Relaxed crystal structures

MgTiO2 (C2/m), relaxed in r2SCAN+U:
{"group": "C2/m", "cell": {"a": 5.146, "b": 8.904, "c": 5.463, "beta": 108.99}, "sites": [["Mg", "2a", 0, 0, 0], ["Mg", "4g", 0, 0.3319, 0], ["Ti", "2d", 0, 0.5, 0.5], ["Ti", "4h", 0, 0.1496, 0.5], ["O", "4i", 0.2587, 0, 0.7855], ["O", "8j", 0.2492, 0.331, 0.7618]]}

Li2TiO3 (Immm), relaxed in r2SCAN+U:
{"group": "Immm", "cell": {"a": 2.922, "b": 8.919, "c": 3.947}, "sites": [["Ti", "2a", 0, 0, 0], ["Li", "4g", 0, 0.3292, 0], ["O", "2c", 0.5, 0.5, 0], ["O", "4h", 0, 0.3518, 0.5]]}

Li2TiO3 (Imm2), relaxed in r2SCAN+U:
{"group": "Imm2", "cell": {"a": 2.917, "b": 8.904, "c": 3.98}, "sites": [["Ti", "2a", 0, 0, 0.026], ["Li", "4d", 0, 0.3285, 0.0059], ["O", "2a", 0, 0, 0.4945], ["O", "4d", 0, 0.3516, 0.5013]]}

Li3Ti2O5 (Immm), relaxed in r2SCAN+U:
{"group": "Immm", "cell": {"a": 2.935, "b": 15, "c": 3.93}, "sites": [["Li", "2a", 0, 0, 0], ["Li", "4g", 0, 0.2059, 0], ["Ti", "4g", 0, 0.398, 0], ["O", "2c", 0.5, 0.5, 0], ["O", "4h", 0, 0.1905, 0.5], ["O", "4h", 0, 0.4026, 0.5]]}

Li3Ti2O5 (C2/m), relaxed in r2SCAN+U:
{"group": "C2/m", "cell": {"a": 15.256, "b": 3.933, "c": 5.948, "beta": 101.01}, "sites": [["Li", "2a", 0, 0, 0], ["Li", "2c", 0, 0, 0.5], ["Li", "4i", 0.2037, 0, 0.1034], ["Li", "4i", 0.2039, 0, 0.5952], ["Ti", "4i", 0.5984, 0, 0.2986], ["Ti", "4i", 0.6065, 0, 0.8016], ["O", "2b", 0, 0.5, 0], ["O", "2d", 0, 0.5, 0.5], ["O", "4i", 0.689, 0, 0.0796], ["O", "4i", 0.6909, 0, 0.6065], ["O", "4i", 0.9032, 0, 0.2038], ["O", "4i", 0.9, 0, 0.7002]]}

Li2TiO3 (Fddd), relaxed in r2SCAN+U:
{"group": "Fddd", "origin": 2, "cell": {"a": 5.813, "b": 8.327, "c": 17.459}, "sites": [["Ti", "16g", 0.125, 0.125, 0.7092], ["Li", "16g", 0.125, 0.125, 0.0458], ["Li", "16g", 0.125, 0.125, 0.8796], ["O", "16e", 0.8518, 0.125, 0.125], ["O", "32h", 0.6315, 0.3604, 0.0359]]}

Li2TiO3 (Cmc21), relaxed in r2SCAN+U:
{"group": "Cmc2_1", "cell": {"a": 9.499, "b": 5.561, "c": 5.018}, "sites": [["Li", "8b", 0.1736, 0.3389, 0.012], ["Ti", "4a", 0, 0.1781, 0.5076], ["O", "8b", 0.1546, 0.3274, 0.4027], ["O", "4a", 0, 0.1438, 0.883]]}
